Relaxed point defects in Ba4Sb2O (I4mm)

Each is one defect in a periodic cell, named by the atoms that it adds and removes. Nearby atoms may have rearranged, and its site needn't be the most stable one. Unless it was free, the lattice is the bulk crystal's, which may come from another functional.

One interstitial Ba atom (Ba33O8Sb16, charge +2), loosely relaxed in r2SCAN:
57
Lattice="-10.5004 0 0 0 -10.5004 0 -5.2502 -5.2502 18.6429" pbc="T T T"
Ba -7.799 -10.473 0.042
Ba -2.588 -5.234 0.047
Ba -2.587 -10.474 0.06
Ba -10.44 -7.854 0.118
Ba -5.188 -7.855 0.107
Ba -7.798 -5.241 0.055
Ba -5.197 -2.604 0.061
O -10.44 -10.523 0.368
O -10.447 -5.183 0.37
O -5.195 -10.472 0.488
O -5.193 -5.236 0.487
Sb -2.602 -2.599 2.55
Sb -7.787 -2.609 2.57
Sb -7.82 -7.855 2.68
Sb -2.554 -7.856 2.715
Ba -10.439 -10.863 2.993
Ba -10.454 -4.847 2.989
Ba -5.216 -10.505 3.169
Ba -5.201 -5.205 3.171
Ba -10.398 -7.852 4.786
Ba -7.781 -2.598 6.044
Ba -2.593 -2.606 6.009
Ba -3.034 -7.859 6.292
Ba -7.365 -7.85 6.465
Sb -10.463 -10.54 6.792
Sb -10.456 -5.17 6.794
Sb -5.158 -10.577 6.884
Sb -5.152 -5.126 6.878
O -7.748 -7.854 9.042
Ba -10.434 -13.102 9.421
Ba -13.046 -10.496 9.416
Ba -7.803 -10.499 9.404
Ba -10.41 -7.852 9.361
Ba -13.044 -5.214 9.414
Ba -7.805 -5.203 9.406
Ba -5.17 -13.106 9.463
O -13.062 -7.854 9.652
Ba -5.176 -7.855 9.685
O -7.807 -13.103 9.78
O -13.043 -13.105 9.872
Sb -10.388 -10.428 11.913
Sb -10.398 -5.277 11.913
Sb -5.204 -10.47 11.969
Sb -5.208 -5.242 11.97
Ba -13.039 -13.105 12.518
Ba -7.815 -13.105 12.512
Ba -12.996 -7.853 12.511
Ba -7.834 -7.856 12.735
Ba -10.459 -10.509 15.347
Ba -10.448 -5.2 15.345
Ba -5.169 -10.543 15.38
Ba -5.169 -5.165 15.384
Sb -13.024 -7.861 16.111
Sb -13.056 -13.105 16.185
Sb -7.821 -13.106 16.173
Sb -7.861 -7.855 16.161
Ba -15.684 -7.854 18.444

One interstitial Ba atom (Ba33O8Sb16, charge +1, atomic moments summing to 0.3 μB), loosely relaxed in r2SCAN:
57
Lattice="-10.5004 0 0 0 -10.5004 0 -5.2502 -5.2502 18.6429" pbc="T T T"
Ba -7.8 -10.466 0.055
Ba -2.583 -10.469 0.069
Ba -5.187 -7.853 0.133
Ba -7.799 -5.243 0.07
Ba -2.585 -5.235 0.052
Ba -5.199 -2.602 0.085
Ba -10.444 -7.854 0.182
O -10.442 -10.529 0.378
O -10.446 -5.179 0.38
O -5.194 -10.47 0.49
O -5.192 -5.235 0.488
Sb -2.606 -2.603 2.548
Sb -7.783 -2.608 2.561
Sb -7.808 -7.857 2.693
Sb -2.565 -7.851 2.705
Ba -10.432 -10.849 3.032
Ba -10.458 -4.864 3.03
Ba -5.215 -10.48 3.194
Ba -5.197 -5.228 3.194
Ba -10.427 -7.856 4.801
Ba -7.798 -2.608 6.023
Ba -2.567 -2.604 5.998
Ba -3.042 -7.845 6.24
Ba -7.356 -7.86 6.417
Sb -10.448 -10.578 6.795
Sb -10.464 -5.13 6.788
Sb -5.156 -10.585 6.886
Sb -5.155 -5.12 6.892
O -7.747 -7.853 9.009
Ba -10.415 -7.86 9.266
Ba -10.43 -13.101 9.407
Ba -13.036 -10.489 9.403
Ba -7.811 -10.496 9.392
Ba -13.038 -5.221 9.405
Ba -7.816 -5.212 9.388
Ba -5.171 -13.106 9.46
O -13.062 -7.856 9.667
Ba -5.179 -7.852 9.658
O -7.807 -13.105 9.781
O -13.04 -13.104 9.863
Sb -10.389 -10.427 11.913
Sb -10.394 -5.279 11.913
Sb -5.203 -10.466 11.969
Sb -5.214 -5.245 11.968
Ba -13.034 -13.106 12.506
Ba -7.822 -13.106 12.499
Ba -12.979 -7.853 12.498
Ba -7.851 -7.856 12.725
Ba -5.168 -10.555 15.386
Ba -10.46 -10.514 15.356
Ba -10.447 -5.198 15.355
Ba -5.166 -5.154 15.388
Sb -13.028 -7.857 16.12
Sb -13.057 -13.102 16.182
Sb -7.819 -13.106 16.181
Sb -7.858 -7.85 16.163
Ba -15.681 -7.854 18.469

O in place of one Sb atom (Ba32O9Sb15, charge +1), relaxed in r2SCAN:
56
Lattice="-10.5004 0 0 0 -10.5004 0 -5.2502 -5.2502 18.6429" pbc="T T T"
O -5.253 -10.501 0.358
O -10.501 -5.252 0.357
O -5.252 -5.251 0.351
O -10.504 -10.502 0.459
Sb -7.887 -7.885 2.577
Sb -2.618 -7.885 2.563
Sb -7.888 -2.616 2.562
Sb -2.613 -2.614 2.577
Ba -10.504 -10.503 2.975
Ba -5.25 -5.248 2.983
Ba -5.251 -10.502 3.056
Ba -10.504 -5.249 3.056
Ba -2.822 -7.675 5.933
Ba -7.677 -2.819 5.935
Ba -7.682 -7.68 5.974
Ba -2.815 -2.813 5.967
Sb -5.244 -10.499 6.723
Sb -5.251 -5.251 6.739
Sb -10.497 -5.247 6.723
O -10.501 -10.5 8.228
Ba -10.495 -12.969 9.232
Ba -12.968 -10.5 9.232
Ba -8.03 -10.502 9.23
Ba -10.499 -8.032 9.23
Ba -5.25 -13.062 9.42
Ba -5.242 -7.94 9.418
Ba -13.056 -5.253 9.419
Ba -7.935 -5.249 9.418
O -13.111 -13.118 9.666
O -7.879 -13.117 9.672
O -13.112 -7.885 9.678
O -7.88 -7.885 9.66
Sb -5.25 -10.502 11.846
Sb -10.497 -5.253 11.846
Sb -5.249 -5.252 11.823
Sb -10.496 -10.5 11.979
Ba -13.074 -13.076 12.407
Ba -7.921 -13.077 12.413
Ba -13.074 -7.924 12.414
Ba -7.924 -7.926 12.41
Ba -5.25 -5.248 15.206
Ba -5.248 -10.498 15.252
Ba -10.499 -5.246 15.252
Ba -10.501 -10.5 15.356
Sb -13.136 -13.136 16.088
Sb -7.865 -13.133 16.086
Sb -13.134 -7.863 16.086
Sb -7.866 -7.864 16.08
Ba -10.5 -13.138 18.608
Ba -5.25 -13.122 18.615
Ba -13.139 -10.501 18.608
Ba -7.864 -10.502 18.612
Ba -10.5 -7.864 18.613
Ba -5.25 -7.883 18.618
Ba -7.883 -5.251 18.618
Ba -13.123 -5.25 18.615

O in place of one Ba atom (Ba31O9Sb16, charge -2), loosely relaxed in r2SCAN:
56
Lattice="-10.5004 0 0 0 -10.5004 0 -5.2502 -5.2502 18.6429" pbc="T T T"
Ba -2.414 -10.218 0.017
Ba -2.414 -5.543 0.026
O -5.227 -10.491 0.384
O -5.237 -5.264 0.384
O -10.446 -10.635 0.491
O -10.445 -5.123 0.484
O -2.862 -7.883 0.874
Sb -2.594 -2.633 2.53
Sb -7.75 -7.886 2.635
Sb -7.849 -2.624 2.559
Sb -2.673 -7.869 2.902
Ba -5.257 -10.569 3.013
Ba -10.395 -5.28 3.044
Ba -5.267 -5.186 3.029
Ba -10.404 -10.473 3.059
Ba -2.583 -2.63 5.896
Ba -7.804 -7.879 5.955
Ba -7.853 -2.62 5.952
Ba -2.617 -7.878 6.069
Sb -10.474 -10.502 6.77
Sb -5.216 -10.506 6.788
Sb -10.474 -5.252 6.781
Sb -5.216 -5.248 6.777
Ba -13.091 -10.513 9.35
Ba -7.843 -10.5 9.323
Ba -7.846 -5.26 9.323
Ba -13.087 -5.247 9.346
Ba -10.479 -2.63 9.289
Ba -5.215 -2.625 9.31
Ba -10.466 -7.877 9.368
Ba -5.228 -7.882 9.377
O -7.85 -13.13 9.632
O -13.102 -7.878 9.633
O -13.093 -13.131 9.704
O -7.844 -7.881 9.709
Sb -10.473 -10.495 11.84
Sb -10.473 -5.262 11.839
Sb -5.22 -10.508 11.861
Sb -5.223 -5.251 11.859
Ba -13.069 -13.129 12.428
Ba -7.874 -13.126 12.387
Ba -13.107 -7.879 12.435
Ba -7.832 -7.881 12.446
Ba -5.242 -10.641 15.312
Ba -10.456 -10.519 15.314
Ba -10.453 -5.239 15.316
Ba -5.245 -5.124 15.318
Sb -7.948 -13.122 15.837
Sb -13.024 -13.124 15.932
Sb -13.121 -7.868 16.093
Sb -7.832 -7.883 16.059
Ba -13.264 -15.511 18.635
Ba -10.507 -13.127 18.609
Ba -13.258 -10.748 18.626
Ba -10.451 -7.882 18.612
Ba -5.272 -7.877 18.613

O in place of one Ba atom (Ba31O9Sb16, charge -4), relaxed in r2SCAN:
56
Lattice="-10.5004 0 0 0 -10.5004 0 -5.2502 -5.2502 18.6429" pbc="T T T"
Ba -2.543 -10.51 0.061
Ba -10.443 -7.905 0.075
Ba -10.443 -2.608 0.084
Ba -7.817 -10.503 0.286
O -10.437 -5.256 0.303
O -5.169 -5.258 0.444
O -5.152 -10.508 0.451
O -10.466 -10.505 0.612
Sb -7.799 -7.81 2.616
Sb -2.58 -7.842 2.574
Sb -7.79 -2.705 2.604
Sb -2.576 -2.667 2.58
Ba -5.106 -10.504 3.13
Ba -10.473 -5.259 3.053
Ba -5.151 -5.257 3.08
Ba -10.534 -10.501 3.209
Ba -7.823 -7.84 6.049
Ba -7.829 -2.662 6.001
Ba -2.613 -7.803 6.189
Ba -2.616 -2.7 6.197
Sb -10.456 -10.504 6.741
Sb -5.267 -10.51 6.724
Sb -10.417 -5.241 6.749
Sb -5.273 -5.244 6.796
O -2.605 -7.853 8.823
O -2.603 -2.646 8.841
Ba -7.876 -10.506 9.174
Ba -2.607 -10.499 9.188
Ba -10.491 -7.858 9.331
Ba -7.834 -5.251 9.346
Ba -10.493 -2.642 9.342
Ba -5.217 -13.132 9.41
Ba -5.223 -7.871 9.396
Ba -13.111 -5.253 9.447
O -7.859 -7.873 9.47
O -7.858 -13.137 9.589
Sb -10.41 -10.493 11.64
Sb -5.388 -10.492 11.698
Sb -5.243 -5.265 11.843
Sb -10.451 -5.257 11.88
Ba -7.89 -13.028 12.46
Ba -7.898 -7.984 12.495
Ba -12.941 -12.563 13.033
Ba -12.963 -8.428 13.034
O -13.507 -10.501 14.067
Ba -4.997 -10.501 15.346
Ba -10.474 -5.253 15.348
Ba -5.155 -5.247 15.274
Sb -7.71 -13.294 16.131
Sb -7.707 -7.721 16.107
Sb -13.144 -13.422 16.358
Sb -13.144 -7.592 16.369
Ba -7.843 -10.507 18.407
Ba -13.005 -10.509 18.498
Ba -10.41 -13.119 18.578
Ba -10.409 -7.897 18.577

O in place of one Ba atom (Ba31O9Sb16, charge -1, atomic moments summing to 0.4 μB), loosely relaxed in r2SCAN:
56
Lattice="-10.5004 0 0 0 -10.5004 0 -5.2502 -5.2502 18.6429" pbc="T T T"
Ba -2.413 -10.22 0.009
Ba -2.414 -5.53 0.004
O -5.226 -10.494 0.401
O -5.233 -5.264 0.405
O -10.448 -10.636 0.519
O -10.442 -5.121 0.502
O -2.855 -7.878 0.88
Sb -2.585 -2.655 2.552
Sb -7.852 -2.62 2.559
Sb -7.725 -7.89 2.653
Sb -2.699 -7.879 2.893
Ba -5.267 -10.597 3.02
Ba -5.275 -5.17 3.032
Ba -10.404 -10.477 3.069
Ba -10.388 -5.264 3.053
Ba -2.583 -2.634 5.941
Ba -7.804 -7.88 6.004
Ba -7.857 -2.62 5.983
Ba -2.622 -7.874 6.124
Sb -10.478 -10.496 6.772
Sb -5.212 -10.498 6.797
Sb -10.476 -5.262 6.788
Sb -5.211 -5.255 6.785
Ba -13.099 -10.512 9.339
Ba -7.836 -10.5 9.317
Ba -7.848 -5.258 9.316
Ba -13.084 -5.246 9.337
Ba -10.478 -2.635 9.289
Ba -5.218 -2.622 9.31
Ba -10.465 -7.869 9.354
Ba -5.229 -7.883 9.361
O -7.851 -13.13 9.63
O -13.102 -7.877 9.625
O -13.095 -13.13 9.683
O -7.844 -7.88 9.697
Sb -10.476 -10.493 11.84
Sb -10.476 -5.261 11.836
Sb -5.218 -10.509 11.856
Sb -5.221 -5.248 11.858
Ba -13.071 -13.13 12.41
Ba -7.873 -13.128 12.38
Ba -13.107 -7.876 12.432
Ba -7.833 -7.88 12.439
Ba -5.25 -10.647 15.285
Ba -10.455 -10.514 15.28
Ba -10.448 -5.241 15.288
Ba -5.251 -5.122 15.283
Sb -7.952 -13.126 15.833
Sb -13.027 -13.124 15.932
Sb -13.112 -7.861 16.092
Sb -7.839 -7.88 16.068
Ba -13.264 -15.521 18.627
Ba -10.501 -13.129 18.587
Ba -13.259 -10.743 18.621
Ba -10.445 -7.881 18.604
Ba -5.263 -7.877 18.601

O in place of one Ba atom (Ba31O9Sb16, charge -3, atomic moments summing to 0.5 μB), relaxed in r2SCAN:
56
Lattice="-10.5004 0 0 0 -10.5004 0 -5.2502 -5.2502 18.6429" pbc="T T T"
Ba -2.536 -10.503 0.066
Ba -10.442 -7.897 0.084
Ba -10.441 -2.608 0.088
Ba -7.814 -10.501 0.206
O -10.441 -5.252 0.299
O -5.157 -10.504 0.419
O -5.167 -5.255 0.479
O -10.447 -10.501 0.592
Sb -7.788 -7.828 2.593
Sb -2.572 -7.846 2.591
Sb -7.786 -2.677 2.583
Sb -2.569 -2.659 2.594
Ba -5.111 -10.503 3.116
Ba -10.481 -5.253 3.069
Ba -5.132 -5.252 3.098
Ba -10.508 -10.5 3.199
Ba -7.803 -7.847 5.987
Ba -7.811 -2.659 5.972
Ba -2.59 -7.81 6.195
Ba -2.59 -2.7 6.197
Sb -10.391 -10.503 6.769
Sb -5.269 -10.511 6.763
Sb -10.375 -5.25 6.77
Sb -5.271 -5.256 6.822
O -2.58 -7.862 8.843
O -2.579 -2.647 8.848
Ba -13.072 -10.505 9.18
Ba -7.874 -10.505 9.239
Ba -10.471 -7.861 9.34
Ba -10.469 -2.647 9.342
Ba -5.198 -7.86 9.388
Ba -13.084 -5.253 9.417
Ba -7.813 -5.257 9.403
Ba -5.199 -2.655 9.384
O -7.828 -13.127 9.71
O -7.829 -7.887 9.682
Sb -10.444 -10.502 11.691
Sb -5.248 -10.513 11.785
Sb -10.466 -5.258 11.897
Sb -5.167 -5.262 11.859
Ba -7.907 -13.054 12.481
Ba -7.917 -7.96 12.494
Ba -13.008 -12.674 12.95
Ba -13.006 -8.323 12.953
O -14.019 -10.494 13.592
Ba -5.172 -5.247 15.289
Ba -5.119 -10.498 15.418
Ba -10.444 -5.246 15.363
Sb -7.695 -13.279 16.139
Sb -7.698 -7.726 16.109
Sb -13.142 -13.327 16.292
Sb -13.136 -7.675 16.309
Ba -7.852 -10.502 18.453
Ba -10.406 -13.106 18.577
Ba -13.006 -10.505 18.56
Ba -10.402 -7.901 18.576

Sb in place of one O atom (Ba32O7Sb17, charge -1), relaxed in r2SCAN:
56
Lattice="-10.5004 0 0 0 -10.5004 0 -5.2502 -5.2502 18.6429" pbc="T T T"
Sb -10.504 -10.483 0.221
Ba -5.285 -7.83 0.235
Ba -2.671 -5.297 0.231
Ba -7.82 -5.22 0.233
Ba -5.205 -2.679 0.233
O -5.245 -5.251 0.57
O -5.246 -10.501 0.678
O -10.495 -5.257 0.675
Sb -7.856 -7.851 2.619
Sb -2.644 -7.874 2.602
Sb -2.634 -2.659 2.614
Sb -7.858 -2.631 2.596
Ba -5.247 -10.502 3.224
Ba -10.495 -5.265 3.223
Ba -10.497 -10.5 3.35
Ba -5.25 -5.253 3.282
Ba -7.87 -7.871 5.986
Ba -2.63 -7.873 5.976
Ba -7.869 -2.632 5.97
Ba -2.627 -2.631 5.986
Sb -5.249 -10.507 6.841
Sb -10.499 -5.253 6.842
Sb -5.249 -5.251 6.843
Sb -10.501 -10.504 6.862
Ba -10.501 -13.127 9.337
Ba -13.121 -10.504 9.336
Ba -7.876 -10.504 9.335
Ba -10.502 -7.88 9.334
Ba -5.252 -7.88 9.333
Ba -13.122 -5.254 9.333
Ba -7.875 -5.253 9.334
Ba -5.252 -2.628 9.334
O -13.127 -13.131 9.71
O -7.875 -13.13 9.714
O -13.128 -7.879 9.712
O -7.876 -7.879 9.71
Sb -10.5 -10.504 11.835
Sb -5.247 -10.503 11.808
Sb -10.503 -5.256 11.807
Sb -5.246 -5.253 11.851
Ba -13.122 -13.122 12.413
Ba -7.879 -13.122 12.412
Ba -13.12 -7.882 12.411
Ba -7.882 -7.88 12.413
Ba -5.259 -10.485 15.116
Ba -10.504 -5.244 15.115
Ba -10.499 -10.501 15.267
Ba -5.249 -5.257 15.325
Sb -13.013 -13.063 16.003
Sb -7.952 -13.023 15.999
Sb -13.054 -7.986 16.005
Sb -7.971 -7.955 16.008
Ba -5.193 -12.753 18.284
Ba -5.295 -8.234 18.345
Ba -12.761 -5.309 18.325
Ba -8.241 -5.21 18.305

Sb in place of one Ba atom (Ba31O8Sb17, charge +1), loosely relaxed in r2SCAN:
56
Lattice="-10.5004 0 0 0 -10.5004 0 -5.2502 -5.2502 18.6429" pbc="T T T"
Ba -10.508 -2.73 0.035
O -5.244 -10.479 0.407
O -5.248 -5.284 0.384
O -10.496 -0.296 0.448
O -10.496 -5.584 0.506
Sb -10.498 -7.637 0.639
Sb -8.09 -7.815 2.485
Sb -2.408 -7.825 2.492
Sb -7.85 -2.662 2.543
Sb -2.644 -2.659 2.547
Ba -5.242 -10.627 3.041
Ba -10.505 -10.656 3.126
Ba -5.237 -5.141 3.073
Ba -10.512 -5.09 3.291
Ba -7.915 -7.882 6.023
Ba -2.583 -7.889 6.023
Ba -7.836 -2.615 6.025
Ba -2.657 -2.608 6.015
Sb -5.25 -10.465 6.694
Sb -5.249 -5.285 6.705
Sb -10.496 -10.485 6.775
Sb -10.498 -5.272 6.81
Ba -10.497 -13.12 9.323
Ba -5.248 -7.878 9.335
Ba -5.248 -13.129 9.359
Ba -13.121 -10.498 9.354
Ba -7.877 -10.498 9.351
Ba -10.497 -7.885 9.398
Ba -7.862 -5.256 9.355
Ba -2.633 -5.255 9.352
O -13.123 -13.127 9.688
O -7.872 -13.127 9.685
O -13.131 -7.876 9.708
O -7.864 -7.878 9.713
Sb -10.498 -10.508 11.836
Sb -5.247 -10.512 11.859
Sb -10.494 -5.249 11.852
Sb -5.248 -5.242 11.86
Ba -13.107 -13.129 12.404
Ba -7.889 -13.123 12.403
Ba -13.162 -7.872 12.434
Ba -7.833 -7.88 12.436
Ba -10.507 -10.464 15.233
Ba -5.249 -10.629 15.282
Ba -10.49 -5.256 15.265
Ba -5.245 -5.148 15.316
Sb -13.08 -13.09 16.059
Sb -7.932 -13.077 16.051
Sb -13.159 -7.859 16.125
Sb -7.841 -7.865 16.116
Ba -13.276 -15.602 18.58
Ba -7.716 -15.609 18.594
Ba -10.508 -13.173 18.558
Ba -13.077 -10.505 18.556
Ba -7.919 -10.509 18.561
Ba -10.497 -7.789 18.581

Sb in place of one Ba atom (Ba31O8Sb17, charge -1), loosely relaxed in r2SCAN:
56
Lattice="-10.5004 0 0 0 -10.5004 0 -5.2502 -5.2502 18.6429" pbc="T T T"
Ba -5.248 -7.869 0.042
Ba -8.123 -10.284 0.113
Ba -2.374 -10.265 0.086
Ba -8.134 -5.483 0.104
Ba -2.359 -5.479 0.111
Ba -10.486 -2.626 0.104
Ba -5.258 -2.635 0.061
O -5.239 -10.471 0.308
O -5.26 -5.28 0.309
O -10.496 -5.007 0.767
O -10.504 -0.248 0.761
Sb -7.788 -7.877 2.639
Sb -2.705 -7.871 2.64
Sb -7.828 -2.626 2.561
Sb -2.67 -2.626 2.561
Ba -5.255 -10.522 3.005
Ba -5.268 -5.234 3.005
Ba -10.499 -10.401 3.217
Ba -10.492 -5.336 3.226
Ba -7.856 -2.614 5.94
Ba -2.644 -2.63 5.945
Ba -7.805 -7.875 5.992
Ba -2.698 -7.879 5.997
Sb -10.5 -10.504 6.848
Sb -5.247 -10.503 6.778
Sb -10.501 -5.254 6.843
Sb -5.247 -5.254 6.779
Ba -13.123 -10.506 9.323
Ba -7.878 -10.505 9.33
Ba -10.5 -7.883 9.324
Ba -13.124 -5.256 9.327
Ba -7.881 -5.254 9.321
Ba -10.5 -2.631 9.332
Ba -5.25 -2.628 9.292
Ba -5.25 -7.884 9.353
O -13.128 -13.132 9.692
O -7.873 -13.132 9.691
O -13.121 -7.883 9.716
O -7.88 -7.88 9.718
Sb -5.246 -10.511 11.83
Sb -5.245 -5.249 11.827
Sb -10.504 -10.514 11.933
Sb -10.5 -5.251 11.934
Ba -13.131 -13.127 12.365
Ba -7.871 -13.134 12.364
Ba -13.082 -7.89 12.405
Ba -7.92 -7.877 12.406
Ba -5.271 -10.281 15.195
Ba -5.229 -5.478 15.2
Ba -10.507 -10.348 15.428
Ba -10.496 -5.407 15.435
Sb -13.15 -13.151 15.914
Sb -7.859 -13.106 15.918
Sb -13.127 -7.886 16.097
Sb -7.87 -7.869 16.098
Sb -5.255 -13.134 17.279

Sb in place of one Ba atom (Ba31O8Sb17, charge -3), loosely relaxed in r2SCAN:
56
Lattice="-10.5004 0 0 0 -10.5004 0 -5.2502 -5.2502 18.6429" pbc="T T T"
Ba -5.248 -2.627 0.043
Ba -5.249 -7.873 0.128
Ba -10.498 -2.626 0.189
O -5.244 -10.494 0.371
O -5.255 -5.257 0.373
O -10.499 -10.677 0.693
O -10.498 -5.078 0.694
Sb -7.859 -2.629 2.613
Sb -2.644 -2.63 2.611
Sb -7.819 -7.879 2.716
Sb -2.68 -7.869 2.714
Ba -5.246 -10.556 2.974
Ba -5.258 -5.202 2.977
Ba -10.503 -10.385 3.177
Ba -10.498 -5.365 3.181
Ba -7.889 -2.617 5.941
Ba -2.61 -2.629 5.938
Ba -7.797 -7.874 6.036
Ba -2.707 -7.877 6.039
Sb -5.251 -10.517 6.82
Sb -5.252 -5.241 6.816
Sb -10.501 -10.543 6.861
Sb -10.498 -5.211 6.862
Ba -5.252 -13.129 9.339
Ba -10.502 -7.875 9.291
Ba -13.115 -10.528 9.368
Ba -7.886 -10.527 9.375
Ba -5.252 -7.879 9.361
Ba -13.108 -5.233 9.38
Ba -7.895 -5.232 9.375
Ba -10.502 -13.135 9.5
O -13.119 -7.882 9.722
O -7.885 -7.879 9.722
O -13.143 -13.129 9.799
O -7.86 -13.132 9.799
Sb -5.249 -10.467 11.793
Sb -5.25 -5.293 11.786
Sb -10.502 -10.474 11.886
Sb -10.501 -5.295 11.878
Ba -13.029 -7.88 12.426
Ba -7.973 -7.872 12.425
Ba -13.268 -13.131 12.575
Ba -7.734 -13.131 12.573
Ba -5.254 -10.108 15.164
Ba -5.251 -5.652 15.161
Ba -10.507 -10.402 15.43
Ba -10.492 -5.357 15.427
Sb -12.608 -13.125 15.974
Sb -8.381 -13.13 15.973
Sb -13.121 -7.873 16.124
Sb -7.879 -7.894 16.124
Sb -5.24 -13.123 16.407
Ba -13.429 -15.386 18.605
Ba -7.573 -15.396 18.611
Ba -13.429 -10.876 18.608
Ba -7.566 -10.866 18.609

Sb in place of one Ba atom (Ba31O8Sb17, charge -5), relaxed in r2SCAN:
56
Lattice="-10.5004 0 0 0 -10.5004 0 -5.2502 -5.2502 18.6429" pbc="T T T"
O -10.503 -5.217 0.171
Ba -7.965 -10.512 0.315
O -5.241 -10.492 0.263
Ba -10.516 -7.926 0.26
Ba -10.549 -2.485 0.347
Ba -2.465 -10.534 0.424
Sb -2.846 -7.577 2.349
Sb -3.053 -3.039 2.427
Sb -7.582 -2.857 2.357
Sb -7.758 -7.725 2.503
Ba -5.124 -10.609 3.041
Ba -10.611 -5.07 3.043
Ba -5.31 -5.317 3.444
Sb -11.141 -11.231 3.5
Ba -2.119 -8.563 5.439
Ba -8.487 -2.197 5.502
Ba -2.483 -2.488 5.837
Ba -7.967 -7.969 5.885
Sb -5.247 -10.463 6.724
Sb -10.474 -5.268 6.719
Sb -5.292 -5.229 6.903
Sb -10.428 -10.449 7.297
Ba -2.623 -5.255 9.25
Ba -5.26 -13.106 9.266
Ba -5.211 -7.851 9.293
Ba -7.862 -5.206 9.317
Ba -10.479 -13.116 9.474
Ba -13.111 -10.475 9.474
Ba -7.823 -10.48 9.493
Ba -10.486 -7.823 9.484
O -13.135 -13.132 9.751
O -7.829 -7.825 9.801
O -7.847 -13.115 9.884
O -13.123 -7.838 9.878
Sb -10.486 -10.486 11.948
Sb -5.234 -5.227 11.86
Sb -5.216 -10.486 11.996
Sb -10.496 -5.22 11.986
Ba -13.171 -13.169 12.498
Ba -7.813 -13.138 12.537
Ba -13.155 -7.805 12.534
Ba -7.811 -7.813 12.51
Ba -10.541 -10.523 15.441
Ba -5.237 -10.453 15.541
Ba -10.465 -5.236 15.508
Ba -5.252 -5.238 15.597
Sb -13.161 -13.156 16.081
Sb -7.839 -13.173 16.102
Sb -13.18 -7.812 16.106
Sb -7.819 -7.803 16.051
O -10.536 -10.525 17.999
O -5.235 -5.214 18.151
Ba -10.511 -13.125 18.545
Ba -7.917 -10.454 18.467
Ba -10.464 -7.888 18.472
Ba -13.113 -10.505 18.553

Sb in place of one Ba atom (Ba31O8Sb17, charge -2, atomic moments summing to 0.4 μB), relaxed in r2SCAN:
56
Lattice="-10.5004 0 0 0 -10.5004 0 -5.2502 -5.2502 18.6429" pbc="T T T"
Ba -2.345 -10.204 0.046
Ba -8.154 -5.555 0.045
Ba -5.246 -2.628 0.045
Ba -8.156 -10.206 0.052
Ba -5.25 -7.877 0.053
Ba -2.34 -5.547 0.052
Ba -10.497 -2.627 0.149
O -5.239 -10.483 0.347
O -5.257 -5.274 0.348
O -10.495 -5.038 0.76
O -10.501 -0.217 0.76
Sb -7.838 -2.627 2.584
Sb -2.658 -2.626 2.582
Sb -7.785 -7.881 2.688
Sb -2.714 -7.871 2.687
Ba -5.243 -10.533 2.997
Ba -5.257 -5.222 2.998
Ba -10.5 -10.403 3.214
Ba -10.497 -5.347 3.214
Ba -7.87 -2.619 5.925
Ba -2.631 -2.634 5.925
Ba -7.8 -7.876 6.005
Ba -2.703 -7.877 6.007
Sb -10.5 -10.516 6.842
Sb -5.25 -10.503 6.798
Sb -5.251 -5.253 6.798
Sb -10.5 -5.242 6.846
Ba -13.124 -10.514 9.339
Ba -7.879 -10.513 9.345
Ba -10.502 -7.879 9.314
Ba -13.123 -5.249 9.344
Ba -7.879 -5.248 9.341
Ba -5.251 -2.63 9.317
Ba -10.501 -13.131 9.369
Ba -5.251 -7.88 9.369
O -13.129 -13.132 9.731
O -7.874 -13.132 9.733
O -13.123 -7.882 9.722
O -7.881 -7.88 9.723
Sb -5.252 -10.505 11.818
Sb -5.251 -5.255 11.817
Sb -10.503 -10.495 11.894
Sb -10.502 -5.266 11.894
Ba -13.137 -13.128 12.434
Ba -7.863 -13.131 12.436
Ba -13.062 -7.883 12.419
Ba -7.94 -7.875 12.419
Ba -5.263 -10.221 15.19
Ba -5.237 -5.532 15.19
Ba -10.513 -10.399 15.428
Ba -10.49 -5.357 15.427
Sb -12.842 -13.147 15.943
Sb -8.158 -13.111 15.942
Sb -13.144 -7.872 16.101
Sb -7.854 -7.881 16.102
Sb -5.251 -13.128 16.917

Ba in place of one O atom (Ba33O7Sb16, charge +2, atomic moments summing to 0.6 μB), relaxed in r2SCAN:
56
Lattice="-10.5004 0 0 0 -10.5004 0 -5.2502 -5.2502 18.6429" pbc="T T T"
Ba -2.688 -10.491 -0.002
Ba -10.498 -7.769 0.07
Ba -5.211 -7.835 0.117
Ba -2.628 -5.249 0.115
Ba -10.475 -2.734 0.077
Ba -5.197 -2.664 0.112
Ba -7.806 -5.259 0.175
Ba -7.753 -10.511 0.314
O -5.227 -10.501 0.387
O -10.472 -5.252 0.449
O -5.208 -5.247 0.569
Sb -7.89 -7.907 2.635
Sb -2.549 -7.924 2.583
Sb -7.868 -2.609 2.638
Sb -2.543 -2.569 2.59
Ba -5.152 -10.5 3.25
Ba -10.476 -5.256 3.234
Ba -5.199 -5.248 3.235
Ba -10.493 -10.506 3.466
Ba -2.59 -7.845 6.036
Ba -2.603 -2.66 6.041
Ba -7.807 -7.805 6.064
Ba -7.809 -2.694 6.067
Sb -5.164 -10.504 6.804
Sb -10.493 -10.492 6.866
Sb -10.462 -5.251 6.851
Sb -5.189 -5.248 6.865
Ba -7.815 -10.498 9.15
Ba -10.469 -13.122 9.363
Ba -5.185 -13.138 9.389
Ba -13.083 -10.5 9.405
Ba -10.465 -7.878 9.383
Ba -5.183 -7.866 9.376
Ba -13.074 -5.252 9.449
Ba -7.832 -5.251 9.452
O -7.83 -13.078 9.689
O -7.823 -7.921 9.691
O -13.073 -13.137 9.81
O -13.074 -7.865 9.814
Sb -10.484 -10.493 11.878
Sb -5.167 -10.505 11.891
Sb -5.244 -5.251 11.967
Sb -10.395 -5.245 12.033
Ba -7.852 -12.767 12.327
Ba -7.816 -8.229 12.332
Ba -13.049 -13.113 12.495
Ba -13.069 -7.889 12.496
Ba -7.784 -5.242 14.187
Ba -10.469 -10.494 15.316
Ba -5.201 -10.509 15.33
Ba -4.537 -5.273 15.376
Ba -10.968 -5.232 15.522
Sb -7.818 -7.961 16.146
Sb -13.084 -13.034 16.241
Sb -7.898 -13.031 16.152
Sb -13.063 -7.974 16.255
